Relaxed structures from a DFT study of the gas-phase reaction HfCl4 + HOSiH2OSiH2OH → Hf(OSiH2OSiH2OH)Cl3 + HCl; second reactant: a molecular model of a pair of neighbouring silanols, surface modeled: silica

They can include metastable forms and fragments. Learned potentials proposed many of the starting structures.

A free molecule (3 Cl, 5 H, 1 Hf, 3 O and 2 Si atoms, singlet), relaxed in ωB97X-D3(BJ):
14
pbc="F F F"
Hf 0.537 -1.166 1.407
Cl 0.04 -3.033 2.731
Cl 1.951 -2.15 -0.2
Cl 1.258 0.289 3.16
O -1.183 -0.802 0.614
Si -1.942 -0.144 -0.672
H -3.031 0.746 -0.214
H -2.433 -1.202 -1.578
O -0.843 0.77 -1.498
Si 0.697 1.226 -1.304
H 0.833 2.696 -1.368
H 1.58 0.517 -2.244
O 1.16 0.782 0.261
H 1.376 1.471 0.904

The reactants' complex (4 Cl, 6 H, 1 Hf, 3 O and 2 Si atoms, singlet), relaxed in ωB97X-D3(BJ):
16
pbc="F F F"
Hf 0.64 -0.725 1.614
Cl 2.805 -0.617 2.492
Cl 1.055 -1.998 -0.384
Cl -0.3 1.239 2.702
Cl -0.337 -2.371 2.957
O 1.189 0.973 0.128
H 1.061 1.808 0.602
Si 0.971 1.006 -1.547
H 2.018 0.204 -2.186
H 1.034 2.437 -1.913
O -0.528 0.456 -1.873
Si -1.669 -0.463 -1.161
H -1.667 -1.845 -1.65
H -2.977 0.206 -1.325
O -1.382 -0.461 0.504
H -1.913 0.149 1.038
